Relaxed structures: C2/c LuNbO4(22-1) on R-3m Cs2O(0001)

2 cells of LuNbO4(22-1) on 6 of Cs2O(0001), with [102] along [10-10]; the film is strained by −1.9% and −3.7% in the plane and +4.3% along its normal. The learned potential PET-MAD placed the film on the substrate, for up to three pairs of terminations. DFT then relaxed up to 6 Å on each side of the interface, with the rest of the substrate held and the rest of the film rigid, and the same atoms of each slab alone.

The interface (36 Cs, 28 Lu, 28 Nb and 130 O atoms), relaxed in r2SCAN+rVV10:
222
Lattice="0 7.1961 0 -12.464 0 0 0 0 53.76" pbc="T T F"
Cs -12.459 0.002 6.937
Cs -8.304 0.002 6.937
Cs -4.149 0.002 6.937
Cs -10.381 3.6 6.937
Cs -6.226 3.6 6.937
Cs -2.072 3.6 6.937
O -8.311 2.414 8.488
O -4.156 2.414 8.488
O -0.001 2.414 8.488
O -10.388 6.012 8.488
O -6.233 6.012 8.488
O -2.079 6.012 8.488
Cs -10.379 1.201 9.954
Cs -6.225 1.201 9.954
Cs -2.07 1.201 9.954
Cs -12.457 4.799 9.954
Cs -8.302 4.799 9.954
Cs -4.147 4.799 9.954
Cs -8.309 2.399 13.269
Cs -4.155 2.399 13.269
Cs 0 2.399 13.269
Cs -10.387 5.997 13.269
Cs -6.232 5.997 13.269
Cs -2.077 5.997 13.269
O -10.387 1.199 14.786
O -6.232 1.199 14.786
O -2.077 1.199 14.786
O -8.309 4.797 14.786
O -4.155 4.797 14.786
O 0 4.797 14.786
Cs -8.309 0 16.303
Cs -4.155 0 16.303
Cs 0 0 16.303
Cs -10.387 3.598 16.303
Cs -6.232 3.598 16.303
Cs -2.077 3.598 16.303
Cs -8.32 4.841 19.549
Cs -2.059 1.212 19.639
Cs -10.407 1.255 19.61
Cs -6.175 1.267 19.568
Cs -12.453 4.81 19.597
Cs -4.102 4.837 19.57
O -8.295 0.107 20.91
O -6.214 3.686 20.973
O -4.094 0.008 21.055
O -10.344 3.668 21.073
O -2.073 3.668 21.087
O -0.012 7.144 21.064
Cs -6.224 6.094 22.511
Cs -0.002 2.444 22.624
Cs -8.232 2.504 22.626
Cs -10.354 6.046 22.612
Cs -4.132 2.491 22.651
Cs -2.041 5.979 22.699
O -5.562 4.284 24.788
O -11.899 4.519 24.822
O -9.174 4.017 25.873
O -2.903 3.989 25.899
O -6.744 2.154 25.972
O -0.466 2.207 25.959
O -9.315 0.821 26.077
O -3.073 0.821 26.061
Nb -11.547 4.219 26.504
Nb -5.296 4.175 26.501
Nb -2.197 2.422 26.644
Nb -8.461 2.45 26.641
Lu -11.461 0.772 26.818
Lu -5.242 0.755 26.811
Lu -8.591 5.97 26.812
Lu -2.355 5.965 26.796
O -4.518 5.902 26.896
O -10.743 5.911 26.988
O -6.977 4.564 27.345
O -10.735 2.635 27.407
O -4.508 2.612 27.412
O -0.73 4.589 27.392
O -7.181 0.249 27.738
O -0.961 0.283 27.712
O -8.392 2.589 28.532
O -2.157 2.587 28.535
O -11.064 0.481 28.937
O -4.816 0.459 28.925
O -8.789 5.741 28.911
O -2.566 5.748 28.891
O -5.036 4.389 29.322
O -11.266 4.392 29.36
Nb -7.199 0.621 29.616
Nb -0.97 0.636 29.605
Lu -7.226 4.216 29.626
Lu -0.997 4.225 29.636
Lu -10.323 2.441 29.726
Lu -4.091 2.432 29.722
Nb -10.473 6.036 29.731
Nb -4.239 6.023 29.737
O -6.322 2.22 30.061
O -0.097 2.229 30.07
O -6.506 6.214 30.369
O -0.285 6.226 30.358
O -8.857 0.841 30.452
O -2.623 0.845 30.454
O -9.073 3.949 30.844
O -2.856 3.963 30.839
O -10.382 6.273 31.562
O -4.15 6.273 31.562
O -10.662 2.143 31.958
O -4.43 2.143 31.958
O -6.75 4.03 32.015
O -0.518 4.03 32.015
O -6.88 0.753 32.33
O -0.648 0.753 32.33
Lu -9.116 0.591 32.68
Lu -2.884 0.591 32.68
Nb -9.007 4.162 32.712
Nb -2.775 4.162 32.712
Nb -12.329 2.406 32.752
Nb -6.096 2.406 32.752
Lu -12.223 5.98 32.779
Lu -5.991 5.98 32.779
O -8.226 5.818 33.12
O -1.994 5.818 33.12
O -8.354 2.534 33.444
O -2.122 2.534 33.444
O -10.675 4.429 33.499
O -4.443 4.429 33.499
O -10.957 0.299 33.9
O -4.726 0.299 33.9
O -12.23 2.609 34.602
O -5.998 2.609 34.602
O -6.277 5.674 34.998
O -0.045 5.674 34.998
O -8.598 0.365 35.056
O -2.366 0.365 35.056
O -8.727 4.285 35.371
O -2.495 4.285 35.371
Lu -10.963 4.122 35.72
Lu -4.731 4.122 35.72
Nb -10.854 0.497 35.752
Nb -4.622 0.497 35.752
Lu -7.839 2.315 35.819
Lu -1.607 2.315 35.819
Nb -7.944 5.937 35.792
Nb -1.712 5.937 35.792
O -10.073 2.153 36.161
O -3.841 2.153 36.161
O -6.29 0.764 36.54
O -0.058 0.764 36.54
O -10.201 6.066 36.485
O -3.969 6.066 36.485
O -6.573 3.831 36.941
O -0.341 3.831 36.941
O -7.845 6.14 37.643
O -1.613 6.14 37.643
O -8.125 2.01 38.039
O -1.893 2.01 38.039
O -10.445 3.896 38.096
O -4.213 3.896 38.096
O -10.575 0.62 38.411
O -4.343 0.62 38.411
Lu -6.579 0.457 38.761
Lu -0.347 0.457 38.761
Nb -9.791 2.272 38.833
Nb -3.559 2.272 38.833
Nb -6.469 4.028 38.793
Nb -0.237 4.028 38.793
Lu -9.686 5.846 38.86
Lu -3.454 5.846 38.86
O -11.921 5.684 39.201
O -5.689 5.684 39.201
O -12.048 2.401 39.525
O -5.816 2.401 39.525
O -8.137 4.295 39.58
O -1.905 4.295 39.58
O -8.42 0.166 39.981
O -2.188 0.166 39.981
O -9.692 2.475 40.683
O -3.46 2.475 40.683
O -9.941 5.602 41.116
O -3.709 5.602 41.116
O -12.275 0.183 41.202
O -6.043 0.183 41.202
O -12.45 4.219 41.471
O -6.218 4.219 41.471
Nb -8.318 0.382 41.822
Nb -2.086 0.382 41.822
Lu -8.463 3.994 41.848
Lu -2.231 3.994 41.848
Lu -11.558 2.215 41.928
Lu -5.326 2.215 41.928
Nb -11.585 5.798 41.979
Nb -5.353 5.798 41.979
O -7.525 2.025 42.156
O -1.293 2.025 42.156
O -9.99 0.677 42.638
O -3.758 0.677 42.638
O -7.712 5.956 42.624
O -1.48 5.956 42.624
O -10.403 3.865 43.046
O -4.171 3.865 43.046
O -11.598 6.161 43.852
O -5.366 6.161 43.852
O -11.822 1.852 44.17
O -5.59 1.852 44.17
O -8.042 3.797 44.164
O -1.81 3.797 44.164
O -8.038 0.539 44.529
O -1.806 0.539 44.529
Lu -10.195 0.476 44.785
Lu -3.963 0.476 44.785
Lu -7.322 5.657 44.793
Lu -1.09 5.657 44.793
Nb -10.328 3.991 44.951
Nb -4.096 3.991 44.951
Nb -7.228 2.201 45.1
Nb -0.996 2.201 45.1
O -9.476 5.618 45.51
O -3.244 5.618 45.51
O -12.066 4.199 45.607
O -5.834 4.199 45.607
O -9.601 2.424 45.679
O -3.369 2.424 45.679
O -6.858 1.819 46.749
O -0.626 1.819 46.749

The strained slab of C2/c LuNbO4(22-1) alone (28 Lu, 28 Nb and 112 O atoms), relaxed in r2SCAN+rVV10:
168
Lattice="0 7.1961 0 -12.464 0 0 0 0 35.84" pbc="T T F"
O -11.879 4.52 6.993
O -5.647 4.52 6.993
O -9.205 4.036 8.106
O -2.973 4.036 8.106
O -6.733 2.237 8.169
O -0.501 2.237 8.169
O -9.324 0.835 8.268
O -3.092 0.835 8.268
Nb -11.559 4.23 8.659
Nb -5.327 4.23 8.659
Nb -8.469 2.462 8.809
Nb -2.237 2.462 8.809
Lu -11.478 0.794 8.974
Lu -5.246 0.794 8.974
Lu -8.617 5.983 8.975
Lu -2.385 5.983 8.975
O -10.765 5.932 9.19
O -4.533 5.932 9.19
O -10.76 2.635 9.6
O -4.528 2.635 9.6
O -6.983 4.622 9.562
O -0.751 4.622 9.562
O -7.2 0.288 9.904
O -0.968 0.288 9.904
O -8.399 2.603 10.705
O -2.167 2.603 10.705
O -11.085 0.496 11.115
O -4.853 0.496 11.115
O -8.809 5.771 11.09
O -2.577 5.771 11.09
O -11.28 4.414 11.55
O -5.048 4.414 11.55
Nb -7.21 0.652 11.774
Nb -0.979 0.652 11.774
Lu -7.238 4.239 11.786
Lu -1.006 4.239 11.786
Lu -10.333 2.458 11.874
Lu -4.101 2.458 11.874
Nb -10.489 6.057 11.891
Nb -4.257 6.057 11.891
O -6.34 2.241 12.239
O -0.108 2.241 12.239
O -6.533 6.247 12.535
O -0.301 6.247 12.535
O -8.866 0.86 12.615
O -2.634 0.859 12.615
O -9.083 3.963 13.015
O -2.851 3.963 13.015
O -10.39 6.289 13.724
O -4.158 6.289 13.724
O -10.67 2.159 14.12
O -4.438 2.159 14.12
O -6.758 4.045 14.178
O -0.526 4.045 14.178
O -6.888 0.769 14.493
O -0.656 0.769 14.493
Lu -9.124 0.606 14.843
Lu -2.892 0.606 14.843
Nb -12.336 2.421 14.915
Nb -6.104 2.421 14.915
Nb -9.014 4.178 14.874
Nb -2.783 4.178 14.874
Lu -12.231 5.995 14.942
Lu -5.999 5.995 14.942
O -8.234 5.834 15.283
O -2.002 5.834 15.283
O -8.362 2.55 15.607
O -2.13 2.55 15.607
O -10.683 4.444 15.662
O -4.451 4.444 15.662
O -10.965 0.315 16.063
O -4.733 0.315 16.063
O -12.238 2.624 16.765
O -6.006 2.624 16.765
O -8.606 0.381 17.218
O -2.374 0.381 17.218
O -6.285 5.69 17.161
O -0.053 5.69 17.161
O -8.735 4.3 17.534
O -2.503 4.3 17.534
Nb -10.862 0.513 17.915
Nb -4.63 0.513 17.915
Lu -10.971 4.138 17.883
Lu -4.739 4.138 17.883
Lu -7.847 2.331 17.982
Lu -1.615 2.331 17.982
Nb -7.952 5.953 17.955
Nb -1.72 5.953 17.955
O -10.081 2.169 18.324
O -3.849 2.169 18.324
O -10.209 6.081 18.648
O -3.977 6.081 18.648
O -6.298 0.78 18.703
O -0.066 0.78 18.703
O -6.581 3.846 19.103
O -0.349 3.846 19.103
O -7.853 6.156 19.805
O -1.621 6.156 19.805
O -8.133 2.025 20.201
O -1.9 2.025 20.201
O -10.453 3.912 20.259
O -4.221 3.912 20.259
O -10.583 0.636 20.574
O -4.351 0.636 20.574
Lu -6.587 0.473 20.924
Lu -0.355 0.473 20.924
Nb -9.799 2.288 20.996
Nb -3.567 2.288 20.996
Nb -6.477 4.044 20.956
Nb -0.245 4.044 20.956
Lu -9.694 5.862 21.023
Lu -3.462 5.862 21.023
O -11.928 5.7 21.364
O -5.696 5.7 21.364
O -12.056 2.417 21.688
O -5.824 2.417 21.688
O -8.145 4.311 21.743
O -1.913 4.311 21.743
O -8.428 0.181 22.144
O -2.196 0.181 22.144
O -9.7 2.491 22.846
O -3.468 2.491 22.846
O -9.948 5.618 23.279
O -3.716 5.618 23.279
O -12.283 0.199 23.364
O -6.051 0.199 23.364
O -12.458 4.234 23.633
O -6.226 4.234 23.633
Nb -8.325 0.397 23.985
Nb -2.093 0.397 23.985
Lu -8.47 4.009 24.011
Lu -2.239 4.009 24.011
Lu -11.566 2.231 24.091
Lu -5.334 2.231 24.091
Nb -11.593 5.814 24.142
Nb -5.361 5.814 24.142
O -7.533 2.041 24.319
O -1.301 2.041 24.319
O -9.998 0.692 24.801
O -3.766 0.692 24.801
O -7.72 5.971 24.787
O -1.488 5.971 24.787
O -10.411 3.881 25.209
O -4.179 3.881 25.209
O -11.606 6.177 26.015
O -5.374 6.177 26.015
O -11.83 1.868 26.333
O -5.598 1.868 26.333
O -8.05 3.812 26.327
O -1.818 3.812 26.327
O -8.046 0.555 26.692
O -1.814 0.555 26.692
Lu -10.203 0.492 26.948
Lu -3.97 0.492 26.948
Lu -7.33 5.672 26.956
Lu -1.098 5.672 26.956
Nb -10.336 4.007 27.114
Nb -4.104 4.007 27.114
Nb -7.236 2.217 27.263
Nb -1.004 2.217 27.263
O -9.484 5.634 27.673
O -3.252 5.634 27.673
O -9.609 2.44 27.842
O -3.377 2.44 27.842
O -12.074 4.214 27.77
O -5.842 4.214 27.77
O -6.866 1.835 28.912
O -0.634 1.835 28.912
